Relaxed surfaces of ZnBeGe2N4 (I-42m)

Miller indices refer to the conventional cell with roughly a = 4.4 Å, c = 8.6 Å. A slab's termination, or an adsorbate's site, needn't be the most stable one. Unless it was free, the lattice is the bulk crystal's, which may come from another functional.

A (102) slab (7 Be, 14 Ge, 28 N and 7 Zn atoms), relaxed in r2SCAN:
56
Lattice="4.3396 0 0 0 12.2356 0 0 0 23.2732" pbc="T T F"
N 0.827 4.736 6.925
N 1.152 1.66 6.993
N 1.155 10.62 7.054
Zn 0.171 12.222 7.096
N 0.978 7.559 7.156
Ge 0.186 3.16 7.276
Be 0.146 6.138 7.318
Ge 0.203 9.184 7.295
Zn 2.139 4.607 8.453
N 3.328 6.188 8.547
N 3.116 9.231 8.478
Be 2.152 10.708 8.494
Ge 2.152 1.511 8.559
Ge 2.169 7.628 8.567
N 3.139 12.167 8.592
N 3.281 2.988 8.651
N 0.956 1.573 10.031
N 1.171 10.772 10.03
Be 4.32 3.044 10.144
Ge 4.326 6.091 10.14
Zn 4.328 9.161 10.121
Ge 4.313 12.215 10.082
N 0.97 4.503 10.18
N 1.168 7.547 10.177
Zn 2.138 1.5 11.637
N 3.331 3.107 11.595
Ge 2.141 4.551 11.64
N 3.126 6.15 11.576
Be 2.143 7.618 11.637
Ge 2.141 10.686 11.633
N 3.126 9.087 11.697
N 3.331 12.129 11.679
N 1.168 7.689 13.096
Ge 4.326 9.146 13.133
N 0.97 10.734 13.094
Be 4.32 12.193 13.129
N 0.956 1.427 13.243
Ge 4.313 3.021 13.191
N 1.171 4.465 13.243
Zn 4.328 6.076 13.152
N 3.281 0.012 14.622
Ge 2.152 1.49 14.714
N 3.139 3.069 14.681
Ge 2.169 7.609 14.706
N 3.328 9.048 14.726
Be 2.152 4.528 14.779
N 3.116 6.005 14.795
Zn 2.139 10.629 14.82
Ge 0.203 6.052 15.978
Be 0.146 9.098 15.955
Ge 0.186 12.077 15.997
N 0.978 7.677 16.117
Zn 0.171 3.014 16.177
N 1.155 4.616 16.219
N 1.152 1.34 16.28
N 0.827 10.5 16.348

A (103) slab (10 Be, 20 Ge, 40 N and 10 Zn atoms), relaxed in r2SCAN with the first 30 atoms held:
80
Lattice="8.1041 0 0 2.3238 8.3624 0 0 0 25.9231" pbc="T T F"
N 4.562 2.215 10.929
N 5.724 6.396 10.929
Ge 6.347 2.74 11.164
Ge 7.508 6.922 11.164
N 7.388 1.22 11.511
N 8.55 5.402 11.511
Zn 1.133 1.937 11.763
Zn 2.295 6.119 11.763
N 2.347 0.369 12.016
N 3.509 4.55 12.016
Ge 4.023 1.134 12.362
Ge 5.185 5.315 12.362
N 6.442 3.945 12.598
N 7.604 8.126 12.598
Be 6.913 0.331 12.962
Be 8.075 4.512 12.962
N 1.077 3.184 13.325
N 2.239 7.365 13.325
Ge 2.861 3.709 13.561
Ge 4.023 7.89 13.561
N 3.902 2.189 13.908
N 5.064 6.37 13.908
Zn 5.751 2.906 14.16
Zn 6.913 7.087 14.16
N 6.965 1.338 14.412
N 8.127 5.519 14.412
Ge 8.641 2.103 14.759
Ge 9.803 6.284 14.759
N 1.794 0.732 14.994
N 2.956 4.913 14.994
Zn 0.266 0.024 7.156
N 2.409 2.446 7.188
N 3.557 6.795 7.198
N 5.44 2.125 7.746
Ge 3.973 3.096 7.719
N 6.561 6.298 7.781
Ge 5.199 7.369 7.834
Be 6.836 2.481 8.412
Be 8 6.585 8.442
N 8.022 1.276 8.52
N 9.17 5.436 8.534
Ge 1.75 1.845 8.746
Ge 2.815 5.895 8.709
N 3.932 4.448 9.053
N 2.773 0.297 9.159
Zn 4.666 0.983 9.239
Zn 5.794 5.121 9.244
N 7.019 3.598 9.637
N 8.173 7.793 9.625
Ge 8.702 4.361 9.944
Ge 7.531 0.133 10.002
N 1.826 2.987 10.226
N 2.999 7.139 10.185
Be 3.463 3.543 10.579
Be 4.622 7.716 10.594
Be 3.42 1.294 15.329
Be 4.582 5.484 15.343
N 5.697 4.159 15.698
N 6.838 8.329 15.736
Ge 6.284 0.478 15.919
Ge 7.457 4.707 15.982
N 8.506 3.181 16.289
N 9.685 7.375 16.296
Zn 2.225 3.905 16.682
Zn 3.407 8.045 16.681
N 3.495 2.34 16.77
N 4.654 6.508 16.863
Ge 5.174 3.142 17.181
Ge 6.352 7.167 17.209
N 6.454 1.704 17.41
N 7.611 5.874 17.385
Be 8.088 2.123 17.501
Be 9.208 6.257 17.493
Ge 2.742 1.297 18.102
N 1.014 1.088 18.165
N 2.174 5.283 18.155
Ge 3.922 5.363 18.192
N 4.933 4.003 18.733
N 6.172 8.315 18.728
Zn 5.496 0.817 18.767

A (100) slab (5 Be, 10 Ge, 20 N and 5 Zn atoms), relaxed in r2SCAN:
40
Lattice="4.3396 0 0 0 8.6244 0 0 0 24.5872" pbc="T T F"
N 2.619 3.898 7.213
N 1.721 4.726 7.213
Ge 1.826 1.968 7.825
Ge 2.514 6.656 7.825
Zn 0 0 7.983
Be 0 4.312 8.091
N 0.856 3.177 8.973
N 3.483 5.447 8.973
N 3.107 1.119 9.063
N 1.232 7.506 9.063
Be 2.17 0 10.075
Ge 4.263 2.13 10.141
Zn 2.17 4.312 10.08
Ge 0.076 6.494 10.141
N 1.177 1.077 11.09
N 3.162 7.548 11.09
N 3.327 3.222 11.318
N 1.013 5.402 11.318
Zn 0 0 12.294
Ge 2.17 2.14 12.294
Be 0 4.312 12.294
Ge 2.17 6.484 12.294
N 1.013 3.222 13.269
N 3.327 5.402 13.269
N 3.162 1.077 13.497
N 1.177 7.548 13.497
Ge 0.076 2.13 14.446
Ge 4.263 6.494 14.446
Be 2.17 0 14.512
Zn 2.17 4.312 14.507
N 1.232 1.119 15.524
N 3.107 7.506 15.524
N 3.483 3.177 15.614
N 0.856 5.447 15.614
Be 0 4.312 16.496
Zn 0 0 16.605
Ge 2.514 1.968 16.762
Ge 1.826 6.656 16.762
N 1.721 3.898 17.374
N 2.619 4.726 17.374

A (110) slab (4 Be, 8 Ge, 16 N and 4 Zn atoms), relaxed in r2SCAN with the first 16 atoms held:
32
Lattice="5.2926 0 0 -1.7343 5.0004 0 0 0 24.8229" pbc="T T F"
N 4.406 0.631 10.039
Ge 2.646 0 10.181
Ge -0.867 2.5 10.181
N 0.893 3.131 10.324
Zn 0 0 11.716
N 1.859 0.735 11.716
Be 1.779 2.5 11.716
N 3.473 3.003 11.716
N 0.893 3.131 13.107
Ge 2.646 0 13.25
Ge -0.867 2.5 13.25
N 4.406 0.631 13.393
Be 0 0 14.784
N 1.693 0.503 14.784
Zn 1.779 2.5 14.784
N 3.638 3.236 14.784
N 0.872 3.146 6.898
N 4.399 0.636 7.144
Ge -0.788 2.454 7.163
Ge 0.981 4.941 7.163
N 1.682 0.516 8.633
Zn 1.779 2.5 8.636
N 3.622 3.242 8.633
Be -1.716 4.987 8.651
N 4.402 0.634 16.201
Ge 2.628 0.022 16.385
Ge 4.399 2.51 16.385
N 0.851 3.161 16.48
Be 1.907 2.409 17.555
N 1.762 0.832 17.754
N 3.35 3.063 17.754
Zn -1.583 4.893 17.778
